Relaxed structures: β-Al0.25In0.25Ga1.5O3/β-Al1.5In0.25Ga0.25O3 on β-Al0.5Ga1.5O3(010)

Each layer is strained to the substrate's lattice, and an alloy is one ordered cell. In a superlattice, the layers' middles were held while the interfaces relaxed.

A superlattice of the two layers (Al25Ga24In7O84), relaxed in r2SCAN:
140
Lattice="5.761 0 0 -2.9107 11.788 0 0 0 21.3058" pbc="T T T"
Ga 4.273 0.951 0.007
In 2.94 4.041 0.04
Al -0.054 7.874 0.004
O 0.086 9.774 0.009
O 2.663 9.899 0.03
Al -1.494 10.668 0.014
O 0.095 6.001 0.054
Ga 1.265 1.745 1.538
Ga 2.895 7.142 1.527
O -1.224 7.927 1.501
O 1.282 8.054 1.497
Al 1.493 9.925 1.547
O -1.463 11.612 1.507
O 1.464 3.795 1.572
O 4.332 3.92 1.562
Ga 0.035 4.961 1.567
O 1.344 11.741 1.553
Ga 4.263 0.933 3.105
O 0.11 1.801 3.094
O 2.671 1.873 3.093
In 2.966 4.028 3.107
O 0.089 5.947 3.119
O 2.865 6.153 3.084
Ga -0.088 7.859 3.087
O 0.148 9.795 3.101
O 2.628 9.837 3.099
Ga -1.501 10.676 3.091
Ga 1.264 1.768 4.653
O 1.484 3.79 4.653
O 4.332 3.911 4.653
Ga 0.043 4.935 4.653
Ga 2.889 7.123 4.653
O -1.252 7.944 4.653
O 1.291 8.042 4.653
Al 1.491 9.917 4.653
O -1.47 11.649 4.653
O 1.357 11.732 4.653
Ga 4.267 0.932 6.205
O 0.103 1.819 6.205
O 2.674 1.873 6.205
In 2.973 4.02 6.205
O 0.085 5.932 6.205
O 2.861 6.136 6.205
Ga -0.076 7.85 6.205
O 0.15 9.796 6.205
O 2.628 9.836 6.205
Ga -1.5 10.665 6.205
O 1.472 3.777 7.749
Ga 0.033 4.929 7.745
Ga 1.251 1.76 7.771
O 4.331 3.89 7.756
Ga 2.886 7.126 7.758
O -1.254 7.944 7.757
O 1.292 8.049 7.76
Al 1.49 9.925 7.756
O -1.465 11.651 7.753
O 1.36 11.745 7.764
Ga 4.274 0.941 9.324
In 2.949 4.01 9.29
O 0.098 5.936 9.279
O 2.862 6.136 9.311
Ga -0.08 7.857 9.313
O 0.15 9.805 9.305
O 2.63 9.852 9.304
Ga -1.498 10.689 9.318
O 0.143 1.77 9.364
O 2.66 1.855 9.357
O 1.445 3.719 10.827
O 4.33 3.914 10.817
Ga 0.047 4.929 10.816
Al 1.488 9.94 10.843
Al 1.296 1.725 10.862
Ga 2.896 7.138 10.857
O -1.225 7.925 10.882
O 1.285 8.054 10.885
O -1.459 11.656 10.881
O 1.344 11.759 10.888
O 0.13 1.723 12.349
O 2.7 1.832 12.342
In 2.942 4.019 12.334
O 0.101 5.991 12.317
O 2.675 9.893 12.343
Al 4.289 0.96 12.352
O 2.853 6.152 12.414
Al -0.049 7.871 12.367
O 0.089 9.777 12.359
Al -1.489 10.679 12.351
O 4.248 0.009 13.843
Al 1.287 1.703 13.847
O 1.425 3.709 13.834
O 4.337 3.903 13.846
Ga 0.039 4.946 13.828
O -1.235 7.875 13.844
O 1.319 8.039 13.84
Al 1.48 9.954 13.836
O -1.454 11.622 13.843
Al 2.906 7.163 13.856
Al 4.279 0.959 15.336
O 0.131 1.701 15.336
O 2.691 1.834 15.336
In 2.917 4.044 15.336
O 0.11 5.998 15.336
O 2.858 6.208 15.336
Al -0.06 7.869 15.336
O 0.087 9.771 15.336
O 2.668 9.902 15.336
Al -1.493 10.679 15.336
O 4.242 0.007 16.828
Al 1.29 1.696 16.828
O 1.417 3.712 16.828
O 4.326 3.908 16.828
Ga 0.03 4.944 16.828
Al 2.903 7.163 16.828
O -1.238 7.877 16.828
O 1.317 8.04 16.828
Al 1.478 9.951 16.828
O -1.451 11.617 16.828
Al 4.282 0.966 18.311
O 0.132 1.708 18.318
O 2.693 1.837 18.326
In 2.924 4.056 18.332
O 0.108 5.995 18.333
O 2.86 6.214 18.316
Al -0.064 7.865 18.319
O 0.083 9.761 18.322
O 2.675 9.885 18.324
Al -1.492 10.68 18.328
Al 1.301 1.713 19.795
O 1.433 3.733 19.824
O 4.332 3.922 19.83
Ga 0.04 4.954 19.846
Al 2.908 7.162 19.807
O -1.234 7.875 19.823
O 1.319 8.033 19.828
Al 1.481 9.932 19.823
O -1.461 11.621 19.828
O 1.33 11.755 19.762
O 0.138 1.781 21.274
O 2.659 1.871 21.285
O 2.854 6.169 21.265
